Relaxed point defects in Sc2Si2Te3Se2S (P1)

Each is one defect in a periodic cell, named by the atoms that it adds and removes. Nearby atoms may have rearranged, and its site needn't be the most stable one. Unless it was free, the lattice is the bulk crystal's, which may come from another functional.

Sc in place of one Si atom (S5Sc11Se10Si9Te15, charge -1), loosely relaxed in r2SCAN+rVV10:
50
Lattice="-6.8112 4.091 -7.0277 0.0098 -11.6066 0.0006 -9.9239 1.7134 7.0283" pbc="T T T"
Sc -6.792 -3.648 -6.998
Se -8.076 -5.403 -5.4
Se -8.12 1.85 -5.417
Te -7.987 -1.727 -5.133
Sc -7.04 -7.61 -4.493
Te -5.65 2.001 -2.05
Te -8.974 -7.784 -2.028
Te -2.22 -7.833 -1.976
Te -8.97 -3.804 -2.035
Te -2.282 -3.834 -1.982
Te -12.308 -2.002 -2.003
Te -5.601 -1.987 -2.011
Te -12.335 1.959 -1.986
S -5.706 -5.855 -1.62
S -12.4 -5.819 -1.593
S -9.061 -0.011 -1.613
Si -6.945 -0.012 -1.255
Si -10.296 -5.765 -1.247
Si -3.554 -5.849 -1.239
Si -13.623 -0.033 -1.18
S -2.242 -0.037 -1.234
Sc -6.702 -3.89 -0.088
Sc -10.061 -1.929 -0.071
Sc -10.069 1.876 -0.083
Sc -3.295 -9.716 -0.008
Sc -6.688 -7.736 -0.032
Sc -13.38 -3.896 -0.027
Sc -3.353 -1.941 0.015
Sc -13.402 3.862 -0.01
Si -10.161 -5.831 1.018
Si -3.514 -5.834 1.036
Si -6.852 0.002 1.016
Si -13.526 -0.03 1.088
Se -11.143 -7.833 1.583
Se -4.595 -7.791 1.61
Se -4.621 -3.9 1.606
Se -11.137 -3.832 1.603
Se -7.891 -1.975 1.576
Se -7.913 1.958 1.588
Se -14.541 -1.996 1.69
Se -14.559 1.928 1.676
Te -14.284 -5.801 1.867
Te -7.823 -5.808 1.857
Te -11.151 0.004 1.873
Te -4.54 0.009 1.905
Te -8.915 -8.064 5.331
Te -8.911 -0.175 5.31
S -8.925 -4.131 5.482
Si -10.123 1.678 6.778
Sc -9.915 -2.22 7.001

Sc in place of one Si atom (S5Sc11Se10Si9Te15, charge +2, atomic moments summing to 0.6 μB), loosely relaxed in r2SCAN+rVV10:
50
Lattice="-6.8112 4.091 -7.0277 0.0098 -11.6066 0.0006 -9.9239 1.7134 7.0283" pbc="T T T"
Sc -6.81 -3.619 -6.853
Se -7.698 2.526 -5.819
Se -8.042 -5.453 -5.321
Te -8.014 -1.545 -5.143
Sc -6.87 -7.215 -3.811
Te -2.222 -7.867 -2.027
Te -9.05 -7.826 -1.96
Te -8.997 -3.799 -2.045
Te -2.279 -3.82 -2.01
Te -12.371 -2.071 -1.986
Te -5.641 -1.997 -2.043
Te -12.352 1.918 -1.99
Te -5.669 1.978 -2.038
S -5.723 -5.905 -1.678
S -9.111 -0.029 -1.603
S -12.43 -5.815 -1.524
S -2.388 -0.047 -1.521
Si -3.532 -5.863 -1.289
Si -6.991 -0.032 -1.253
Si -10.315 -5.742 -1.208
Si -13.63 -0.077 -1.157
Sc -6.748 -3.877 -0.097
Sc -3.417 -1.93 -0.068
Sc -3.275 -9.706 0.021
Sc -6.703 -7.791 0.025
Sc -10.062 -1.934 -0.042
Sc -10.081 1.816 -0.014
Sc -13.351 3.805 -0.03
Sc -13.286 -3.859 0.083
Si -3.532 -5.81 0.993
Si -6.855 -0.011 1.017
Si -10.146 -5.84 1.056
Si -13.528 -0.03 1.109
Se -11.17 -7.828 1.613
Se -4.549 -7.789 1.603
Se -4.588 -3.845 1.557
Se -7.885 -1.997 1.583
Se -14.585 1.941 1.645
Se -7.915 1.941 1.635
Se -11.129 -3.855 1.696
Se -14.549 -1.989 1.747
Te -14.291 -5.822 1.899
Te -7.792 -5.823 1.87
Te -11.162 -0.031 1.921
Te -4.511 -0.003 1.871
Te -8.832 -0.31 5.052
S -8.947 -4.224 5.501
Te -8.972 -8.213 5.567
Si -10.325 1.34 6.254
Sc -9.85 -2.244 6.907

Sc in place of one Si atom (S5Sc11Se10Si9Te15, charge +4, atomic moments summing to 0.6 μB), loosely relaxed in r2SCAN+rVV10:
50
Lattice="-6.8112 4.091 -7.0277 0.0098 -11.6066 0.0006 -9.9239 1.7134 7.0283" pbc="T T T"
Sc -6.554 -3.448 -6.525
Se -7.728 2.509 -5.76
Se -8.06 -5.381 -5.518
Te -8.069 -1.49 -5.105
Sc -6.976 -7.16 -3.792
Te -2.537 -7.8 -2.605
Te -9.029 -3.825 -2.104
Te -5.67 -1.989 -2.074
Te -5.786 1.965 -2.106
Te -9.112 -7.838 -1.999
Te -2.218 -3.79 -2.027
Te -12.381 1.892 -1.972
Te -12.42 -2.138 -1.929
S -5.788 -5.856 -1.721
S -2.358 -0.065 -1.587
S -9.164 -0.047 -1.641
S -12.464 -5.825 -1.44
Si -3.593 -5.795 -1.441
Si -7.055 -0.057 -1.278
Si -10.329 -5.746 -1.198
Si -13.623 -0.114 -1.097
Sc -3.405 -9.734 -0.213
Sc -6.775 -3.861 -0.118
Sc -10.031 -1.923 -0.05
Sc -3.454 -1.945 -0.123
Sc -6.741 -7.775 -0.005
Sc -10.061 1.8 -0.015
Sc -13.31 3.757 0.029
Sc -13.159 -3.902 0.214
Si -3.511 -5.867 0.862
Si -6.869 0.004 0.986
Si -10.077 -5.853 1.061
Si -13.438 0.002 1.169
Se -4.515 -7.835 1.482
Se -4.564 -3.902 1.457
Se -11.116 -7.84 1.618
Se -7.864 -1.99 1.585
Se -7.9 1.959 1.624
Se -11.011 -3.849 1.737
Se -14.565 1.938 1.697
Te -4.497 0.033 1.769
Te -7.734 -5.821 1.878
Se -14.356 -1.993 1.93
Te -11.075 -0.019 1.948
Te -14.206 -5.847 2.175
Te -8.795 -0.289 5.074
S -8.966 -4.267 5.609
Te -9.053 -8.214 5.996
Si -10.368 1.228 6.3
Sc -9.84 -2.213 6.941

Sc in place of one Te atom (S5Sc11Se10Si10Te14, charge +1), loosely relaxed in r2SCAN+rVV10:
50
Lattice="-6.8112 4.091 -7.0277 0.0098 -11.6066 0.0006 -9.9239 1.7134 7.0283" pbc="T T T"
Si -6.794 -7.581 -5.846
Se -7.907 2.008 -5.31
Se -7.819 -5.606 -5.209
Te -8.045 -1.844 -5.235
Sc -6.825 0.073 -3.469
Te -8.944 -7.734 -1.98
Te -8.957 -3.746 -2.023
Te -12.289 -1.964 -1.97
Te -2.349 -7.951 -1.858
Te -2.283 -3.896 -1.942
Te -5.493 -1.892 -1.891
Te -12.333 1.999 -1.929
S -8.89 0.218 -1.651
S -5.738 -5.921 -1.544
S -12.389 -5.791 -1.546
S -2.317 -0.019 -1.385
Si -3.622 -5.888 -1.182
Si -10.242 -5.744 -1.211
Si -13.593 0.002 -1.129
Si -6.935 1.227 -1.146
Sc -6.683 -3.825 -0.145
Sc -9.989 -1.821 -0.087
Sc -13.308 -3.896 -0.007
Sc -16.646 -1.986 -0.038
Sc -3.384 -1.962 0.009
Sc -9.919 1.968 -0.044
Sc -13.303 3.919 -0.019
Sc -6.824 -7.757 0.084
Sc -3.104 -9.759 0.271
Si -6.823 0.234 0.936
Si -3.659 -5.861 1.078
Si -10.157 -5.743 1.058
Si -13.501 -0.076 1.147
Se -7.8 -1.827 1.421
Se -11.186 -7.727 1.634
Se -11.163 -3.741 1.613
Se -4.602 -7.886 1.672
Se -4.581 -3.853 1.668
Se -14.566 -2.029 1.695
Se -14.632 1.906 1.707
Te -7.818 -5.697 1.884
Te -4.497 -0.013 1.931
Te -11.134 0.055 1.905
Se -7.977 2.009 1.901
Te -14.388 -5.852 1.993
Te -8.819 -7.953 5.111
Te -8.82 -0.313 5.079
S -8.908 -4.16 5.492
Si -10.103 1.658 5.937
Sc -9.925 -2.239 6.883

Sc in place of one Te atom (S5Sc11Se10Si10Te14, charge +3), loosely relaxed in r2SCAN+rVV10:
50
Lattice="-6.8112 4.091 -7.0277 0.0098 -11.6066 0.0006 -9.9239 1.7134 7.0283" pbc="T T T"
Sc -6.598 -3.547 -6.792
Si -7.024 -7.492 -5.952
Se -8.043 2.137 -5.424
Se -7.978 -5.473 -5.337
Te -7.965 -1.672 -5.1
Te -5.578 -2.01 -2.053
Te -8.968 -7.775 -1.896
Te -2.289 -4.071 -1.925
Te -8.96 -3.799 -1.939
Te -12.231 -1.928 -1.916
Te -12.289 2.014 -1.934
Te -5.657 2.06 -1.863
S -2.341 0.316 -1.611
S -12.366 -5.748 -1.535
S -9.007 -0.006 -1.543
S -5.674 -5.903 -1.438
Si -3.496 -6.339 -1.328
Si -6.888 -0.083 -1.17
Si -10.24 -5.776 -1.112
Si -13.569 0.031 -1.105
Sc -13.396 3.964 -0.153
Sc -6.653 -3.91 -0.064
Sc -0.097 -3.875 -0.054
Sc -3.383 -2.028 -0.096
Sc -13.277 -3.83 -0.034
Sc -9.965 -1.907 0.044
Sc -9.971 1.866 -0.025
Sc -6.736 -7.628 0.118
Sc -3.408 -9.544 0.207
Si -3.469 -5.878 0.92
Si -6.802 -0.003 1.1
Si -10.154 -5.663 1.163
Si -13.391 -0.022 1.165
Se -4.484 -3.89 1.547
Se -11.251 -7.697 1.707
Se -11.235 -3.748 1.741
Se -7.802 -1.991 1.667
Se -14.526 1.993 1.687
Se -7.858 1.953 1.684
Se -4.594 -7.743 1.786
Se -14.44 -1.98 1.795
Te -14.535 -5.761 1.902
Te -4.424 -0.025 1.872
Te -7.815 -5.705 1.998
Te -11.071 0.048 2.006
Sc -13.267 3.494 3.469
Te -8.86 -7.703 5.128
Te -8.89 -0.225 5.051
S -8.894 -4.077 5.608
Si -10.08 1.854 5.817

Sc in place of one Te atom (S5Sc11Se10Si10Te14, charge +5), relaxed in r2SCAN+rVV10:
50
Lattice="-6.8112 4.091 -7.0277 0.0098 -11.6066 0.0006 -9.9239 1.7134 7.0283" pbc="T T T"
Sc -6.779 0.201 -6.931
Sc -6.536 -3.574 -6.71
Si -7.026 -7.496 -5.925
Se -8.053 2.138 -5.38
Se -7.999 -5.478 -5.327
Te -7.852 -1.623 -4.9
Te -9.065 -7.821 -1.961
Te -5.544 -2.008 -2.011
Te -8.99 -3.805 -1.926
Te -12.22 -1.958 -1.935
Te -12.295 1.984 -1.929
Te -5.67 2.009 -1.904
S -5.91 -5.844 -1.681
S -2.314 0.262 -1.638
Si -4.024 -6.853 -1.534
S -12.38 -5.755 -1.537
Te -2.436 -4.48 -1.499
S -9.028 -0.03 -1.541
Si -10.259 -5.795 -1.106
Si -6.924 -0.108 -1.148
Si -13.551 -0.007 -1.087
Sc -13.37 3.947 -0.16
Sc -6.894 -7.6 -0.047
Sc -6.71 -3.862 -0.044
Sc -13.252 -3.838 -0.018
Sc -3.412 -1.915 -0.006
Sc -9.999 1.841 -0.012
Sc -3.319 -9.678 0.086
Sc -9.979 -1.916 0.071
Si -3.113 -5.236 0.874
Se -4.272 -7.322 0.963
Si -6.817 0.043 1.112
Si -10.139 -5.684 1.173
Si -13.335 -0.062 1.183
Se -11.233 -7.717 1.713
Se -4.54 -3.705 1.689
Se -7.799 -1.96 1.693
Se -14.465 1.966 1.708
Se -7.828 2.032 1.66
Se -11.215 -3.776 1.787
Te -14.525 -5.784 1.89
Se -14.384 -2.002 1.867
Te -4.441 0.107 1.911
Te -7.772 -5.732 1.983
Te -11.036 0.024 2.059
Sc -13.259 3.51 3.44
Te -8.937 -0.299 5.097
Te -8.859 -7.706 5.163
S -8.891 -4.097 5.686
Si -10.051 1.827 5.844

Sc in place of one Te atom (S5Sc11Se10Si10Te14, charge -1), loosely relaxed in r2SCAN+rVV10:
50
Lattice="-6.8112 4.091 -7.0277 0.0098 -11.6066 0.0006 -9.9239 1.7134 7.0283" pbc="T T T"
Sc -6.827 0.115 -7.001
Si -7.033 -7.503 -5.443
Se -8.012 -5.363 -5.291
Se -8.055 1.857 -5.3
Te -8.001 -1.762 -5.113
Sc -6.343 2.869 -3.197
Te -2.314 -8 -1.958
Te -8.973 -3.804 -2.047
Te -12.317 -2.017 -1.957
Te -5.538 -1.853 -1.954
Te -12.35 1.947 -1.957
Te -8.918 -7.909 -1.913
Te -2.282 -3.934 -1.944
S -5.705 -6.157 -1.67
Si -6.841 0.5 -1.591
S -12.387 -5.878 -1.528
S -9.044 0.03 -1.498
S -2.284 -0.056 -1.331
Si -3.574 -5.976 -1.23
Si -10.243 -5.8 -1.249
Si -13.609 -0.044 -1.115
Sc -6.686 -3.82 -0.202
Sc -10.006 -1.898 -0.069
Sc -13.323 -3.934 0.006
Sc -3.381 -2.004 0.026
Sc -16.696 -1.939 0.032
Sc -10.043 1.809 -0.003
Sc -13.336 3.812 0.028
Sc -3.193 -9.763 0.17
Sc -6.771 -7.765 0.153
Si -6.774 0.128 0.71
Si -3.536 -5.9 1.044
Si -10.135 -5.835 1.03
Si -13.505 -0.064 1.16
Se -7.763 -1.902 1.378
Se -11.135 -7.821 1.629
Se -4.614 -3.95 1.585
Se -11.135 -3.843 1.609
Se -4.573 -7.874 1.668
Se -14.56 -2.035 1.707
Se -14.567 1.914 1.722
Se -7.916 1.905 1.68
Te -14.31 -5.856 1.938
Te -7.796 -5.72 1.863
Te -4.527 -0.036 1.88
Te -11.148 -0.054 1.964
Te -8.844 -8.014 5.239
Te -8.879 -0.278 5.261
S -8.92 -4.145 5.524
Si -10.112 1.664 6.283

Sc in place of one Te atom (S5Sc11Se10Si10Te14, charge -3), loosely relaxed in r2SCAN+rVV10:
50
Lattice="-6.8112 4.091 -7.0277 0.0098 -11.6066 0.0006 -9.9239 1.7134 7.0283" pbc="T T T"
Sc -6.72 -3.61 -6.877
Si -7.134 -7.539 -5.732
Se -8.108 -5.444 -5.415
Se -8.11 1.989 -5.363
Te -8.011 -1.723 -5.16
Te -5.626 -2.025 -2.03
Te -5.62 2.002 -1.998
Te -9.026 -3.863 -1.855
Te -2.216 -3.915 -1.94
Te -12.271 -1.992 -1.916
Te -12.316 1.984 -1.908
Te -9.026 -7.775 -1.84
Si -3.458 -6.262 -1.609
S -5.694 -5.924 -1.559
S -9.054 -0.006 -1.516
S -2.349 0.019 -1.549
S -12.323 -5.825 -1.378
Si -6.91 -0.026 -1.207
Si -13.606 -0.027 -1.133
Si -10.24 -5.813 -0.836
Sc -6.646 -3.993 -0.118
Sc -3.352 -2.009 -0.111
Sc -3.38 -9.722 -0.029
Sc -6.679 -7.729 -0.032
Sc -13.384 -3.877 -0.01
Sc -0.045 -3.896 -0.026
Sc -10.039 -1.901 0.05
Sc -10.061 1.876 0.047
Sc -13.408 3.872 0.066
Si -3.43 -5.979 0.697
Si -13.521 0.002 1.147
Si -6.828 -0.041 1.067
Se -4.457 -3.976 1.402
Si -10.083 -5.82 1.49
Se -4.525 -7.827 1.578
Se -7.832 -2.037 1.621
Se -11.322 -3.663 1.673
Se -14.557 -1.995 1.737
Se -14.628 1.947 1.685
Se -7.861 1.928 1.663
Se -11.323 -7.978 1.758
Te -14.539 -5.762 1.83
Te -4.461 -0.038 1.851
Te -7.624 -5.8 1.951
Te -11.16 -0.006 1.979
Sc -12.067 -5.765 3.245
Te -9.005 -7.834 5.131
Te -8.829 -0.213 5.155
S -8.942 -4.138 5.544
Si -10.182 1.721 6.014

Sc in place of one Te atom (S5Sc11Se10Si10Te14, charge +2, atomic moments summing to 0.6 μB), relaxed in r2SCAN+rVV10:
50
Lattice="-6.8112 4.091 -7.0277 0.0098 -11.6066 0.0006 -9.9239 1.7134 7.0283" pbc="T T T"
Si -6.789 -7.512 -5.881
Se -7.927 2.076 -5.369
Se -7.841 -5.57 -5.225
Te -8.032 -1.835 -5.243
Sc -6.91 0.234 -3.609
Te -8.905 -7.799 -1.971
Te -8.947 -3.762 -2.011
Te -2.33 -3.834 -1.958
Te -12.278 -1.96 -1.959
Te -2.352 -7.925 -1.87
Te -5.57 -1.718 -1.854
Te -12.341 2 -1.94
S -12.341 -5.795 -1.558
S -8.859 0.153 -1.576
S -5.731 -5.877 -1.533
S -2.324 0.014 -1.392
Si -3.605 -5.856 -1.182
Si -10.199 -5.779 -1.201
Si -13.607 0.002 -1.142
Si -6.723 0.691 -1.06
Sc -6.694 -3.832 -0.107
Sc -9.994 -1.86 -0.058
Sc -13.307 -3.888 -0.019
Sc -3.38 -1.915 0.022
Sc -10.026 1.951 -0.036
Sc -13.318 3.945 -0.041
Sc -6.75 -7.738 0.059
Sc -3.137 -9.73 0.255
Si -10.154 -5.771 1.067
Si -3.644 -5.821 1.079
Si -13.528 -0.067 1.135
Si -6.829 0.099 1.123
Se -11.202 -7.746 1.64
Se -11.166 -3.782 1.627
Se -7.85 -1.924 1.561
Se -4.583 -7.845 1.684
Se -4.578 -3.817 1.666
Se -14.576 -2.023 1.693
Se -14.65 1.934 1.679
Se -7.963 2.021 1.767
Te -7.795 -5.739 1.876
Te -11.161 0.04 1.907
Te -14.396 -5.834 1.984
Te -4.47 -0.003 1.998
Te -8.803 -7.935 5.075
Te -8.821 -0.288 5.054
S -8.918 -4.146 5.46
Si -10.103 1.692 5.905
Sc -9.934 -2.23 6.851
Sc -9.834 -6.067 6.965

Sc in place of one Te atom (S5Sc11Se10Si10Te14, charge +4, atomic moments summing to 0.4 μB), relaxed in r2SCAN+rVV10:
50
Lattice="-6.8112 4.091 -7.0277 0.0098 -11.6066 0.0006 -9.9239 1.7134 7.0283" pbc="T T T"
Sc -6.594 -3.58 -6.787
Si -6.969 -7.537 -5.903
Se -8.019 2.102 -5.373
Se -7.944 -5.518 -5.294
Te -7.934 -1.657 -5.083
Te -2.282 -3.89 -1.985
Te -12.244 -1.958 -1.978
Te -5.546 -1.999 -2.013
Te -12.292 1.975 -1.97
Te -8.927 -7.774 -1.939
Te -8.944 -3.78 -1.947
Te -5.55 2.07 -1.855
S -12.35 -5.766 -1.592
S -8.952 0.023 -1.571
S -5.763 -5.793 -1.506
S -2.34 0.237 -1.528
Si -3.65 -5.855 -1.212
Si -10.223 -5.779 -1.157
Si -13.591 -0.006 -1.168
Si -6.845 -0.058 -1.147
Sc -13.376 3.949 -0.203
Sc -13.291 -3.853 -0.077
Sc -0.077 -3.863 -0.076
Sc -9.968 1.882 -0.065
Sc -6.685 -3.849 -0.003
Sc -3.379 -2.004 0.002
Sc -9.984 -1.881 -0.004
Sc -6.729 -7.623 0.09
Sc -3.402 -9.696 0.319
Si -3.462 -5.861 1.079
Si -10.174 -5.66 1.12
Si -13.396 -0.076 1.099
Si -6.825 0.025 1.126
Se -11.247 -7.722 1.649
Se -14.56 1.919 1.617
Se -4.503 -3.878 1.663
Se -11.248 -3.735 1.69
Se -7.86 -1.95 1.68
Se -7.867 1.994 1.679
Se -4.569 -7.761 1.773
Se -14.431 -2.019 1.782
Te -14.466 -5.841 1.906
Te -7.841 -5.718 1.986
Te -4.468 -0.073 1.995
Te -11.09 0.075 1.977
Sc -13.227 3.25 3.384
Te -8.894 -0.223 5.036
Te -8.904 -7.721 5.113
S -8.927 -4.098 5.59
Si -10.079 1.829 5.866

Sc in place of one Te atom (S5Sc11Se10Si10Te14, charge -2, atomic moments summing to 0.6 μB), loosely relaxed in r2SCAN+rVV10:
50
Lattice="-6.8112 4.091 -7.0277 0.0098 -11.6066 0.0006 -9.9239 1.7134 7.0283" pbc="T T T"
Sc -6.701 -3.6 -6.851
Si -7.126 -7.526 -5.796
Se -8.099 -5.462 -5.402
Se -8.089 2.023 -5.375
Te -8.008 -1.712 -5.141
Te -5.625 -2.025 -2.024
Te -5.617 1.996 -1.989
Te -9.021 -3.873 -1.852
Te -2.228 -3.933 -1.94
Te -12.269 -1.992 -1.924
Te -12.323 1.984 -1.904
Te -9.019 -7.781 -1.837
Si -3.458 -6.233 -1.566
S -5.682 -5.913 -1.566
S -2.363 0.01 -1.558
S -9.048 -0.004 -1.525
S -12.332 -5.827 -1.384
Si -6.91 -0.029 -1.198
Si -13.603 -0.032 -1.132
Si -10.246 -5.821 -0.846
Sc -6.653 -3.98 -0.109
Sc -3.355 -2.008 -0.105
Sc -3.394 -9.752 -0.007
Sc -6.685 -7.731 -0.029
Sc -13.387 -3.877 -0.029
Sc -0.02 -3.893 -0.018
Sc -10.036 -1.902 0.04
Sc -10.062 1.872 0.045
Sc -13.41 3.875 0.054
Si -3.43 -5.975 0.736
Si -13.516 0 1.148
Si -6.831 -0.042 1.073
Se -4.456 -3.983 1.427
Si -10.083 -5.826 1.477
Se -4.522 -7.835 1.584
Se -7.834 -2.035 1.628
Se -11.327 -3.68 1.656
Se -14.542 -2.002 1.746
Se -14.623 1.95 1.684
Se -7.859 1.926 1.668
Se -11.339 -7.966 1.755
Te -14.559 -5.75 1.833
Te -7.626 -5.799 1.946
Te -4.465 -0.063 1.872
Te -11.153 -0.01 1.978
Sc -12.058 -5.754 3.239
Te -9.035 -7.803 5.107
Te -8.837 -0.222 5.129
S -8.943 -4.142 5.558
Si -10.183 1.729 5.96

Sc in place of one Se atom (S5Sc11Se9Si10Te15, charge +1), loosely relaxed in r2SCAN+rVV10:
50
Lattice="-6.8112 4.091 -7.0277 0.0098 -11.6066 0.0006 -9.9239 1.7134 7.0283" pbc="T T T"
Sc -6.794 0.264 -6.923
Si -7.152 -7.104 -5.522
Se -8.02 2.17 -5.377
Te -7.966 -1.922 -5.161
Sc -6.585 -4.857 -3.863
Te -5.742 1.921 -2.092
Te -9.002 -7.906 -2.022
Te -2.272 -7.917 -2.028
Te -8.95 -3.96 -2.04
Te -2.203 -3.862 -1.956
Te -5.594 -2.096 -2.01
Te -12.323 -1.998 -1.955
Te -12.362 2.022 -1.916
S -12.413 -5.863 -1.575
S -5.664 -5.854 -1.606
S -9.107 -0.096 -1.615
S -2.35 -0.045 -1.463
Si -6.993 -0.105 -1.26
Si -10.302 -5.94 -1.209
Si -3.479 -5.873 -1.237
Si -13.591 0.002 -1.113
Sc -3.57 -9.8 -0.229
Sc -6.795 -7.824 -0.055
Sc -13.409 -3.949 -0.071
Sc -6.68 -3.909 0.024
Sc -10.075 -1.96 -0.037
Sc -3.27 -1.999 0.038
Sc -10.089 1.83 -0.037
Sc -13.406 3.901 0.068
Si -3.531 -5.946 1.04
Si -6.841 -0.068 1.013
Si -10.187 -5.868 1.056
Si -13.509 0.047 1.177
Se -4.567 -7.929 1.553
Se -11.203 -3.885 1.602
Se -14.632 -2.025 1.557
Se -7.892 -2.035 1.613
Se -7.895 1.89 1.593
Se -11.211 -7.832 1.673
Se -4.524 -3.964 1.654
Se -14.571 1.987 1.756
Te -7.818 -5.865 1.858
Te -11.125 -0.055 1.938
Te -4.488 -0.054 1.857
Te -14.548 -5.686 1.951
Te -8.853 -7.96 5.049
Te -8.916 -0.161 5.301
S -8.893 -3.987 5.475
Si -10.194 1.841 6.229
Sc -9.849 -5.907 6.764

Sc in place of one Se atom (S5Sc11Se9Si10Te15, charge +3), relaxed in r2SCAN+rVV10:
50
Lattice="-6.8112 4.091 -7.0277 0.0098 -11.6066 0.0006 -9.9239 1.7134 7.0283" pbc="T T T"
Si -6.802 -7.531 -5.997
Se -7.846 -5.465 -5.482
Se -7.895 2.145 -5.378
Te -7.878 -1.723 -5.198
Sc -6.545 -4.076 -3.577
Te -2.288 -7.803 -2.102
Te -8.884 -7.929 -2.045
Te -8.926 -3.839 -1.957
Te -2.18 -3.752 -2.034
Te -12.269 -1.976 -1.972
Te -5.596 2.008 -2.042
Te -5.532 -1.906 -1.946
Te -12.362 1.876 -1.864
S -12.268 -6.007 -1.722
S -5.631 -5.657 -1.67
S -9.063 -0.036 -1.597
S -2.285 0.031 -1.547
Si -10.165 -5.973 -1.251
Si -3.453 -5.736 -1.265
Si -6.97 0.07 -1.211
Si -13.639 -0.092 -0.925
Sc -13.158 -4.129 -0.351
Sc -3.376 -9.693 -0.114
Sc -6.727 -7.789 -0.025
Sc -10.067 -1.868 0.02
Sc -3.191 -1.904 0
Sc -10.071 1.841 -0.01
Sc -13.348 3.795 0.032
Sc -6.628 -3.816 0.106
Si -10.128 -5.852 1.024
Si -3.491 -5.846 1.025
Si -6.806 0.002 1.056
Si -13.863 -0.322 1.367
Se -11.203 -3.879 1.534
Se -11.16 -7.81 1.646
Se -4.518 -7.805 1.586
Se -7.861 -1.957 1.649
Se -14.587 1.935 1.612
Se -7.878 1.955 1.636
Se -4.422 -3.837 1.655
Te -14.394 -5.621 1.843
Te -7.77 -5.8 1.86
Te -11.316 -0.075 1.874
Te -4.436 -0.001 1.855
Te -8.765 -7.848 5.01
Te -8.759 -0.234 5.012
S -8.894 -4.038 5.387
Si -10.074 1.752 5.793
Sc -9.973 -5.881 6.705
Sc -9.807 -2.122 6.936

Sc in place of one Se atom (S5Sc11Se9Si10Te15, charge +5), relaxed in r2SCAN+rVV10:
50
Lattice="-6.8112 4.091 -7.0277 0.0098 -11.6066 0.0006 -9.9239 1.7134 7.0283" pbc="T T T"
Si -6.854 -7.56 -5.973
Se -7.947 -5.525 -5.469
Se -7.892 2.088 -5.341
Te -7.831 -1.796 -5.151
Sc -6.766 -4.275 -3.396
Te -2.403 -7.886 -2.148
Te -8.877 -7.896 -2.024
Te -2.171 -3.824 -1.986
Te -12.218 -2.018 -2.045
Te -5.555 -2.015 -1.963
Te -5.64 1.961 -2.03
Te -9.027 -3.835 -1.864
S -12.318 -5.989 -1.705
Te -12.352 1.861 -1.718
S -5.659 -5.722 -1.555
S -9.075 -0.041 -1.548
S -2.33 -0.036 -1.542
Si -10.221 -5.991 -1.196
Si -3.463 -5.802 -1.217
Si -13.73 -0.286 -1.151
Si -6.966 -0.003 -1.205
Sc -13.183 -4.103 -0.343
Sc -3.45 -9.784 -0.092
Sc -6.698 -7.789 0.003
Sc -3.208 -1.964 0.023
Sc -16.645 1.953 -0.032
Sc -10.03 -1.85 0.082
Sc -9.927 1.902 0.068
Sc -13.388 3.935 0.081
Sc -6.612 -3.845 0.198
Si -13.047 0.75 0.737
Si -3.464 -5.914 1.073
Si -10.149 -5.823 1.071
Si -6.785 -0.039 1.07
Se -4.513 -7.858 1.631
Se -11.241 -3.845 1.552
Se -11.177 -7.785 1.672
Se -4.389 -3.898 1.706
Se -7.874 -1.977 1.71
Se -7.773 1.951 1.682
Se -14.535 2.119 1.724
Te -7.798 -5.828 1.907
Te -14.453 -5.502 1.869
Te -4.438 -0.093 1.905
Te -11.089 0.052 2.035
Te -8.815 -7.888 5.024
Te -8.773 -0.266 5.061
S -8.968 -4.115 5.424
Si -10.125 1.713 5.818
Sc -10.169 -5.994 6.676

Sc in place of one Se atom (S5Sc11Se9Si10Te15, charge -1), loosely relaxed in r2SCAN+rVV10:
50
Lattice="-6.8112 4.091 -7.0277 0.0098 -11.6066 0.0006 -9.9239 1.7134 7.0283" pbc="T T T"
Si -7.309 -7.281 -5.52
Se -7.995 2.015 -5.408
Te -7.836 -1.843 -5.158
Sc -9.185 -5.732 -4.001
Te -5.607 1.94 -2.059
Te -8.776 -7.931 -1.952
Te -2.18 -7.855 -2.044
Te -2.213 -3.906 -2
Te -8.775 -3.727 -1.959
Te -12.283 -1.987 -2.012
Te -12.275 2.092 -1.971
Te -5.512 -2.026 -1.933
Si -10.463 -5.842 -1.654
S -2.319 -0.132 -1.571
S -8.98 -0.031 -1.553
S -5.618 -5.875 -1.508
S -12.659 -5.805 -1.545
Si -3.49 -5.894 -1.192
Si -6.862 -0.051 -1.18
Si -13.509 0.056 -1.238
Sc -3.362 -9.829 -0.298
Sc -10.016 -1.925 -0.06
Sc -10.026 1.914 -0.076
Sc -6.62 -7.8 -0.014
Sc -13.431 -3.894 -0.038
Sc -6.579 -3.931 -0.001
Sc -3.236 -2.053 -0.012
Sc -16.685 1.954 0.007
Sc -13.471 3.955 0.052
Si -10.186 -5.833 0.671
Si -13.485 0.03 1.04
Si -3.37 -5.911 1.081
Si -6.841 -0.011 1.099
Se -11.181 -7.749 1.503
Se -11.161 -3.89 1.47
Se -4.314 -7.995 1.639
Se -7.845 -2.017 1.647
Se -14.571 -1.943 1.577
Te -7.881 -5.852 1.734
Se -4.467 -3.981 1.693
Se -14.544 1.963 1.682
Se -7.851 1.961 1.662
Te -4.4 -0.065 1.814
Te -14.626 -5.667 1.903
Te -11.124 -0.004 1.865
Te -8.925 -7.922 5.107
Te -8.932 -0.176 5.225
S -8.829 -3.957 5.371
Si -10.22 1.798 6.221
Sc -9.757 -5.798 6.774
